Relaxed structures: Pm-3m Sr3BiN(110) on F-43m AgI(110)

3 cells of Sr3BiN(110) on 4 of AgI(110), with [1-11] along [1-10]; the film is strained by +2.1% and +2.1% in the plane and −0.8% along its normal. The learned potential PET-MAD placed the film on the substrate, for up to three pairs of terminations. DFT then relaxed up to 6 Å on each side of the interface, with the rest of the substrate held and the rest of the film rigid, and the same atoms of each slab alone.

The interface (32 Ag, 18 Bi, 32 I, 18 N and 54 Sr atoms), relaxed in r2SCAN+rVV10:
154
Lattice="9.2098 0 0 0 13.0246 0 0 0 51.84" pbc="T T F"
I 4.21 1.716 6.606
I 8.815 1.716 6.606
I 4.21 8.228 6.606
I 8.815 8.228 6.606
Ag 1.869 2.559 7.937
Ag 6.474 2.559 7.937
Ag 1.869 9.072 7.937
Ag 6.474 9.072 7.937
Ag 0.273 0.201 8.833
Ag 4.878 0.201 8.833
Ag 0.273 6.713 8.833
Ag 4.878 6.713 8.833
I 2.484 5.031 9.114
I 7.089 5.031 9.114
I 2.484 11.543 9.114
I 7.089 11.543 9.114
I 0 1.628 11.312
I 4.605 1.628 11.312
Ag 2.302 3.256 11.312
Ag 6.907 3.256 11.312
I 0 8.14 11.312
I 4.605 8.14 11.312
Ag 2.302 9.768 11.312
Ag 6.907 9.768 11.312
Ag 0 0 13.615
Ag 4.605 0 13.615
I 2.302 4.884 13.615
I 6.907 4.884 13.615
Ag 0 6.512 13.615
Ag 4.605 6.512 13.615
I 2.302 11.396 13.615
I 6.907 11.396 13.615
I 0 1.628 15.917
I 4.605 1.628 15.917
Ag 2.302 3.256 15.917
Ag 6.907 3.256 15.917
I 0 8.14 15.917
I 4.605 8.14 15.917
Ag 2.302 9.768 15.917
Ag 6.907 9.768 15.917
Ag 0 0 18.219
Ag 4.605 0 18.219
I 2.302 4.884 18.219
I 6.907 4.884 18.219
Ag 0 6.512 18.219
Ag 4.605 6.512 18.219
I 2.302 11.396 18.219
I 6.907 11.396 18.219
Ag 1.627 8.742 18.73
Ag 6.082 8.909 19.294
I 8.585 8.271 20.331
I 3.752 8.069 20.418
Ag 2.157 3.164 20.644
Ag 6.83 3.187 20.624
I 8.993 1.407 20.773
I 4.445 1.527 20.77
I 2.056 11.128 21.942
I 5.921 5.457 22.039
I 0.962 5.296 22.077
I 6.458 10.617 22.409
Ag 4.198 8.743 23.335
Ag 0.348 12.991 23.274
Sr 0.112 9.089 23.789
Sr 6.237 0.544 23.948
Sr 3.39 4.784 24.115
Ag 6.634 7.116 24.068
Ag 3.535 11.611 24.12
Sr 9.145 5.306 25.256
N 7.809 8.044 25.543
N 4.729 12.425 25.637
Sr 2.881 1.448 25.667
N 1.771 3.684 25.696
Bi 3.028 7.898 25.703
Sr 6.14 10.101 25.682
Bi 6.042 3.439 25.843
Bi 9.066 12.201 25.855
Sr 9.079 2.418 27.31
Sr 6.111 6.68 27.313
Sr 2.959 11.134 27.341
Sr 6.028 0.355 27.545
Sr 0.001 8.845 27.451
Sr 2.986 4.602 27.604
Bi 9.206 5.74 29.24
N 1.554 10.076 29.212
Bi 6.149 10.083 29.247
Bi 3.028 1.369 29.296
N 7.691 1.404 29.286
Sr 6.172 3.588 29.307
N 4.648 5.788 29.275
Sr 3.156 7.95 29.289
Sr 9.203 12.263 29.3
Sr 6.164 0.329 31.079
Sr 0.025 2.499 31.079
Sr 3.095 4.67 31.079
Sr 6.164 6.841 31.079
Sr 0.025 9.012 31.079
Sr 3.095 11.182 31.079
Sr 3.095 1.414 32.906
N 1.56 3.585 32.906
Bi 6.164 3.585 32.906
Sr 0.025 5.755 32.906
Bi 3.095 7.926 32.906
N 7.699 7.926 32.906
Sr 6.164 10.097 32.906
Bi 0.025 12.268 32.906
N 4.63 12.268 32.906
Sr 6.164 0.329 34.733
Sr 0.025 2.499 34.733
Sr 3.095 4.67 34.733
Sr 6.164 6.841 34.733
Sr 0.025 9.012 34.733
Sr 3.095 11.182 34.733
Bi 3.095 1.414 36.56
N 7.699 1.414 36.56
Sr 6.164 3.585 36.56
Bi 0.025 5.755 36.56
N 4.63 5.755 36.56
Sr 3.095 7.926 36.56
N 1.56 10.097 36.56
Bi 6.164 10.097 36.56
Sr 0.025 12.268 36.56
Sr 6.164 0.329 38.387
Sr 0.025 2.499 38.387
Sr 3.095 4.67 38.387
Sr 6.164 6.841 38.387
Sr 0.025 9.012 38.387
Sr 3.095 11.182 38.387
Sr 3.095 1.414 40.214
N 1.56 3.585 40.214
Bi 6.164 3.585 40.214
Sr 0.025 5.755 40.214
Bi 3.095 7.926 40.214
N 7.699 7.926 40.214
Sr 6.164 10.097 40.214
Bi 0.025 12.268 40.214
N 4.63 12.268 40.214
Sr 9.127 2.423 41.848
Sr 6.057 6.765 41.848
Sr 2.987 11.106 41.848
Sr 6.03 0.23 42.273
Sr 2.96 4.572 42.273
Sr 9.1 8.913 42.273
Bi 2.972 1.323 43.764
N 7.865 1.538 43.828
Sr 6.026 3.481 43.844
Bi 9.112 5.665 43.764
N 4.795 5.88 43.828
Sr 2.956 7.823 43.844
Bi 6.042 10.006 43.764
N 1.726 10.221 43.828
Sr 9.096 12.165 43.844
Sr 0.168 2.599 45.255
Sr 6.308 6.94 45.255
Sr 3.238 11.282 45.255

The strained slab of Pm-3m Sr3BiN(110) alone (18 Bi, 18 N and 54 Sr atoms), relaxed in r2SCAN+rVV10:
90
Lattice="9.2098 0 0 0 13.0246 0 0 0 34.56" pbc="T T F"
Sr 6.313 0.444 6.766
Sr 3.243 4.786 6.766
Sr 0.176 9.129 6.766
Sr 2.936 1.312 8.201
Bi 5.988 3.471 8.249
N 1.71 3.702 8.197
Sr 9.074 5.656 8.199
Bi 2.92 7.813 8.249
N 7.851 8.044 8.195
Sr 6.006 9.993 8.198
Bi 9.059 12.155 8.249
N 4.78 12.384 8.197
Sr 9.051 2.381 9.737
Sr 5.98 6.721 9.742
Sr 2.913 11.063 9.738
Sr 6.011 0.229 10.177
Sr 2.939 4.572 10.178
Sr 9.08 8.914 10.177
Bi 3.014 1.368 11.807
N 7.688 1.415 11.79
Sr 6.176 3.602 11.806
Bi 9.152 5.71 11.807
N 4.618 5.757 11.79
Sr 3.106 7.945 11.806
Bi 6.083 10.05 11.807
N 1.548 10.098 11.79
Sr 0.037 12.287 11.806
Sr 6.154 0.331 13.613
Sr 0.015 2.502 13.613
Sr 3.084 4.672 13.613
Sr 6.154 6.843 13.613
Sr 0.015 9.014 13.613
Sr 3.084 11.184 13.613
Sr 3.084 1.416 15.44
N 1.55 3.587 15.44
Bi 6.154 3.587 15.44
Sr 0.015 5.758 15.44
Bi 3.084 7.928 15.44
N 7.689 7.928 15.44
Sr 6.154 10.099 15.44
Bi 0.015 12.27 15.44
N 4.62 12.27 15.44
Sr 6.154 0.331 17.267
Sr 0.015 2.502 17.267
Sr 3.084 4.672 17.267
Sr 6.154 6.843 17.267
Sr 0.015 9.014 17.267
Sr 3.084 11.184 17.267
Bi 3.084 1.416 19.094
N 7.689 1.416 19.094
Sr 6.154 3.587 19.094
Bi 0.015 5.758 19.094
N 4.62 5.758 19.094
Sr 3.084 7.928 19.094
N 1.55 10.099 19.094
Bi 6.154 10.099 19.094
Sr 0.015 12.27 19.094
Sr 6.154 0.331 20.921
Sr 0.015 2.502 20.921
Sr 3.084 4.672 20.921
Sr 6.154 6.843 20.921
Sr 0.015 9.014 20.921
Sr 3.084 11.184 20.921
Sr 3.084 1.416 22.748
N 1.55 3.587 22.748
Bi 6.154 3.587 22.748
Sr 0.015 5.758 22.748
Bi 3.084 7.928 22.748
N 7.689 7.928 22.748
Sr 6.154 10.099 22.748
Bi 0.015 12.27 22.748
N 4.62 12.27 22.748
Sr 9.117 2.425 24.382
Sr 6.047 6.767 24.382
Sr 2.977 11.108 24.382
Sr 6.02 0.232 24.807
Sr 2.95 4.574 24.807
Sr 9.089 8.915 24.807
Bi 2.962 1.325 26.297
Bi 9.102 5.667 26.297
Bi 6.032 10.008 26.297
N 7.855 1.54 26.363
Sr 6.016 3.483 26.378
N 4.785 5.882 26.363
Sr 2.946 7.825 26.378
N 1.716 10.223 26.363
Sr 9.086 12.167 26.378
Sr 0.158 2.601 27.789
Sr 6.298 6.942 27.789
Sr 3.228 11.284 27.789
